Relaxed point defects in Al2GeTe (I-42d)

Each is one defect in a periodic cell, named by the atoms that it adds and removes. Nearby atoms may have rearranged, and its site needn't be the most stable one. Unless it was free, the lattice is the bulk crystal's, which may come from another functional.

One Ge vacancy (Al32Ge15Te16), relaxed in r2SCAN+rVV10:
63
Lattice="-11.9267 0 0 0 -11.9267 0 17.8901 17.8901 11.9243" pbc="T T T"
Ge -5.963 -5.962 0
Ge 0 -5.964 0.006
Te -9.111 -9.097 0.101
Te -2.814 -2.827 0.101
Al -1.271 -7.491 1.437
Al 1.267 -4.435 1.438
Al -7.25 -1.505 1.435
Al -4.676 1.51 1.434
Al -7.243 -7.49 1.478
Al -4.683 -4.434 1.478
Al -0.857 -1.102 1.669
Al 0.85 1.102 1.67
Ge -5.991 -2.974 2.943
Ge -5.937 2.975 2.943
Te -2.976 -5.97 2.969
Te 2.976 -5.954 2.968
Ge 0.059 -2.969 2.974
Te -2.969 0.037 2.993
Te 2.966 -0.036 2.992
Ge -0.06 2.973 2.974
Al -1.481 -4.197 4.434
Al -4.489 -1.74 4.432
Al 4.488 1.74 4.432
Al 1.482 4.198 4.434
Al 4.483 -4.221 4.471
Al 1.537 -1.784 4.523
Al -1.536 1.784 4.521
Al -4.483 4.222 4.47
Ge -2.962 -2.941 5.91
Ge 2.963 2.942 5.909
Te 0.001 0 5.962
Te 5.963 -0.001 5.962
Ge 8.906 3.001 6.015
Te 0.002 5.965 5.962
Te 5.963 5.964 5.963
Ge 3.022 8.927 6.017
Al 4.179 4.427 7.403
Al 7.747 7.501 7.402
Al 1.742 1.48 7.454
Al 7.704 1.474 7.491
Al 10.162 4.483 7.488
Al 1.766 7.446 7.492
Al 10.186 10.446 7.455
Al 4.224 10.451 7.495
Te 5.927 2.993 8.93
Ge 8.937 6.024 8.948
Te 6 8.928 8.935
Te 11.936 2.988 8.955
Ge 2.993 5.905 8.952
Te 11.919 8.94 8.957
Ge 8.939 11.9 8.981
Ge 2.989 11.954 8.982
Al 7.072 5.102 10.252
Al 4.869 6.806 10.255
Al 13.457 10.647 10.449
Al 10.4 13.207 10.446
Al 13.454 4.695 10.487
Al 10.399 7.233 10.488
Al 7.471 10.64 10.49
Al 4.457 13.214 10.492
Te 15.061 8.78 11.824
Te 8.791 15.077 11.824
Ge 11.928 5.965 11.919
